Relaxed structures: I4/mmm Sr4P2O(101) on P3221 SiO2(10-10)

2 cells of Sr4P2O(101) on 3 of SiO2(10-10), with [010] along [1-210]; the film is strained by +1.6% and −3.0% in the plane and +0.7% along its normal. The learned potential PET-MAD placed the film on the substrate, for up to three pairs of terminations. DFT then relaxed up to 6 Å on each side of the interface, with the rest of the substrate held and the rest of the film rigid, and the same atoms of each slab alone.

The interface (100 O, 20 P, 45 Si and 40 Sr atoms), relaxed in r2SCAN+rVV10:
205
Lattice="4.874 0 0 0 16.1483 0 0 0 57.6" pbc="T T F"
O 4.473 4.505 6.768
O 4.473 9.888 6.768
O 4.473 15.271 6.768
Si 4.843 3.753 8.019
Si 4.843 9.136 8.019
Si 4.843 14.519 8.019
O 4.135 2.419 8.561
O 4.135 7.802 8.561
O 4.135 13.184 8.561
O 1.075 4.196 9.115
O 1.075 9.578 9.115
O 1.075 14.961 9.115
O 2.128 1.178 9.705
O 2.128 6.56 9.705
O 2.128 11.943 9.705
Si 3.595 1.794 9.95
Si 3.595 7.177 9.95
Si 3.595 12.559 9.95
Si 1.16 5.38 10.226
Si 1.16 10.763 10.226
Si 1.16 16.146 10.226
O 4.555 0.599 10.457
O 4.555 5.982 10.457
O 4.555 11.364 10.457
O 3.562 2.972 11.053
O 3.562 8.355 11.053
O 3.562 13.738 11.053
O 1.696 4.76 11.61
O 1.696 10.143 11.61
O 1.696 15.526 11.61
Si 2.619 3.579 12.213
Si 2.619 8.961 12.213
Si 2.619 14.344 12.213
O 1.676 2.396 12.777
O 1.676 7.778 12.777
O 1.676 13.161 12.777
O 3.544 4.193 13.378
O 3.544 9.575 13.378
O 3.544 14.958 13.378
O 4.529 1.19 13.946
O 4.529 6.573 13.946
O 4.529 11.956 13.946
Si 1.132 1.794 14.172
Si 1.132 7.177 14.172
Si 1.132 12.56 14.172
Si 3.569 0 14.472
Si 3.569 5.383 14.472
Si 3.569 10.765 14.472
O 2.092 0.604 14.698
O 2.092 5.987 14.698
O 2.092 11.37 14.698
O 1.107 2.984 15.266
O 1.107 8.367 15.266
O 1.107 13.75 15.266
O 4.112 4.779 15.864
O 4.112 10.161 15.864
O 4.112 15.544 15.864
Si 0.173 3.588 16.433
Si 0.173 8.971 16.433
Si 0.173 14.354 16.433
O 4.112 2.398 17.001
O 4.112 7.781 17.001
O 4.112 13.164 17.001
O 1.107 4.193 17.599
O 1.107 9.575 17.599
O 1.107 14.958 17.599
O 2.092 1.19 18.167
O 2.092 6.573 18.167
O 2.092 11.956 18.167
Si 3.569 1.794 18.393
Si 3.569 7.177 18.393
Si 3.569 12.56 18.393
Si 1.132 0 18.693
Si 1.132 5.383 18.693
Si 1.132 10.765 18.693
O 4.529 0.604 18.919
O 4.529 5.987 18.919
O 4.529 11.37 18.919
O 3.544 2.984 19.487
O 3.544 8.367 19.487
O 3.544 13.75 19.487
O 1.675 4.779 20.085
O 1.675 10.161 20.085
O 1.675 15.544 20.085
Si 2.61 3.588 20.654
Si 2.61 8.971 20.654
Si 2.61 14.354 20.654
O 1.675 2.398 21.222
O 1.675 7.781 21.222
O 1.675 13.164 21.222
O 3.544 4.193 21.82
O 3.544 9.575 21.82
O 3.544 14.958 21.82
O 4.529 1.19 22.388
O 4.529 6.573 22.388
O 4.529 11.956 22.388
Si 1.132 1.794 22.614
Si 1.132 7.177 22.614
Si 1.132 12.56 22.614
Si 3.574 0.005 22.902
Si 3.56 5.379 22.899
Si 3.571 10.745 22.935
O 2.097 0.604 23.134
O 2.089 5.984 23.099
O 2.097 11.373 23.158
O 1.19 13.81 23.64
O 1.143 8.37 23.741
O 1.058 2.904 23.782
O 4.011 4.674 24.267
O 4.044 10.024 24.311
O 4.182 15.616 24.292
Si 0.295 14.454 24.809
Si 0.296 3.767 24.908
Si 0.304 9.05 24.96
O 4.215 13.233 25.298
O 1.379 4.807 25.478
O 4.635 7.808 25.851
O 1.115 10.029 25.971
O 1.239 15.04 25.963
O 4.556 2.822 26.09
O 2.768 0.931 26.623
O 2.138 12.289 26.704
Si 3.574 12.995 26.753
Si 2.094 5.043 26.89
O 3.546 5.702 26.856
Si 3.479 2.294 27.186
Si 4.555 6.918 27.224
Si 1.141 11.115 27.185
Si 2.154 15.638 27.157
O 2.33 3.497 27.422
O 4.56 11.883 27.445
O 3.382 14.495 27.41
O 1.111 6.13 27.636
O 4.175 7.781 28.495
O 1.456 10.39 28.582
O 1.441 15.861 28.552
O 3.957 1.977 28.691
Sr 3.826 10.099 29.189
Sr 1.393 2.101 29.341
Sr 4.148 15.333 29.885
Sr 1.384 7.267 30.053
P 3.84 12.743 31.13
P 1.398 4.641 31.172
Sr 3.83 2.793 31.443
Sr 1.404 10.949 31.367
P 3.822 8.722 31.928
P 1.367 0.677 32.026
Sr 3.832 5.902 33.034
Sr 1.46 14 33.017
O 1.409 11.292 33.74
Sr 1.398 3.25 33.826
O 3.834 3.238 33.761
Sr 3.847 11.322 33.781
Sr 3.843 0.701 34.56
Sr 1.406 8.775 34.56
P 1.405 5.97 35.482
P 3.842 14.044 35.482
Sr 3.842 3.952 36.068
Sr 1.405 12.026 36.068
P 1.404 1.933 36.657
P 3.841 10.007 36.657
Sr 3.845 7.2 37.577
Sr 1.408 15.274 37.577
Sr 1.405 4.621 38.382
O 3.842 4.618 38.381
O 1.405 12.692 38.381
Sr 3.842 12.695 38.382
Sr 3.843 2.041 39.185
Sr 1.406 10.115 39.185
P 1.405 7.309 40.107
P 3.842 15.383 40.107
Sr 3.842 5.291 40.693
Sr 1.405 13.365 40.693
P 1.404 3.272 41.282
P 3.841 11.346 41.282
Sr 1.408 0.465 42.202
Sr 3.845 8.54 42.202
Sr 1.405 5.96 43.007
O 3.842 5.957 43.006
O 1.405 14.031 43.006
Sr 3.842 14.034 43.007
Sr 3.843 3.38 43.809
Sr 1.406 11.454 43.809
P 3.842 0.574 44.732
P 1.405 8.648 44.732
Sr 3.842 6.63 45.318
Sr 1.405 14.704 45.318
P 1.404 4.612 45.907
P 3.841 12.686 45.907
Sr 1.409 1.74 46.874
Sr 3.846 9.814 46.874
Sr 1.407 7.324 47.631
Sr 3.844 15.398 47.631
O 3.843 7.319 47.693
O 1.406 15.393 47.693
Sr 3.839 4.65 48.216
Sr 1.402 12.724 48.216
P 3.826 1.827 49.419
P 1.389 9.901 49.419
P 1.405 5.721 50.121
P 3.843 13.795 50.121
Sr 3.85 7.544 50.187
Sr 1.413 15.618 50.187
Sr 1.388 3.061 50.859
Sr 3.825 11.135 50.859

The strained slab of I4/mmm Sr4P2O(101) alone (10 O, 20 P and 40 Sr atoms), relaxed in r2SCAN+rVV10:
70
Lattice="4.874 0 0 0 16.1483 0 0 0 35.84" pbc="T T F"
Sr 1.397 2.178 7.085
Sr 3.834 10.253 7.084
O 3.834 1.599 7.167
O 1.396 9.674 7.166
Sr 1.397 7.585 8.355
Sr 3.834 15.659 8.356
P 1.397 4.689 8.974
P 3.834 12.762 8.973
Sr 3.835 2.891 9.247
Sr 1.397 10.964 9.247
P 1.397 0.64 9.945
P 3.834 8.715 9.945
Sr 3.835 5.878 10.992
Sr 1.398 13.952 10.992
Sr 1.398 3.25 11.682
O 3.835 3.267 11.68
O 1.398 11.341 11.68
Sr 3.835 11.324 11.681
Sr 3.836 0.716 12.481
Sr 1.399 8.79 12.481
P 1.399 5.984 13.403
P 3.836 14.058 13.403
Sr 3.835 3.966 13.989
Sr 1.398 12.04 13.989
P 1.397 1.948 14.578
P 3.834 10.022 14.578
Sr 3.839 7.215 15.498
Sr 1.402 15.289 15.498
Sr 1.399 4.635 16.303
O 3.836 4.632 16.302
O 1.399 12.707 16.302
Sr 3.836 12.709 16.303
Sr 3.836 2.055 17.105
Sr 1.399 10.129 17.105
P 1.399 7.323 18.028
P 3.836 15.398 18.028
Sr 3.835 5.305 18.614
Sr 1.398 13.379 18.614
P 1.397 3.287 19.203
P 3.834 11.361 19.203
Sr 1.402 0.48 20.123
Sr 3.839 8.554 20.123
Sr 1.399 5.975 20.927
O 3.836 5.972 20.927
O 1.399 14.046 20.927
Sr 3.836 14.049 20.927
Sr 3.836 3.394 21.73
Sr 1.399 11.468 21.73
P 3.836 0.589 22.653
P 1.399 8.663 22.653
Sr 3.835 6.645 23.239
Sr 1.398 14.719 23.239
P 1.397 4.626 23.828
P 3.834 12.7 23.828
Sr 1.402 1.754 24.795
Sr 3.839 9.829 24.795
Sr 1.401 7.339 25.552
O 3.836 7.334 25.614
O 1.399 15.408 25.614
Sr 3.838 15.413 25.552
Sr 3.833 4.664 26.137
Sr 1.395 12.738 26.137
P 3.82 1.841 27.34
P 1.383 9.916 27.34
P 1.399 5.736 28.041
P 3.836 13.81 28.041
Sr 3.843 7.558 28.108
Sr 1.406 15.632 28.108
Sr 1.382 3.076 28.78
Sr 3.819 11.15 28.78
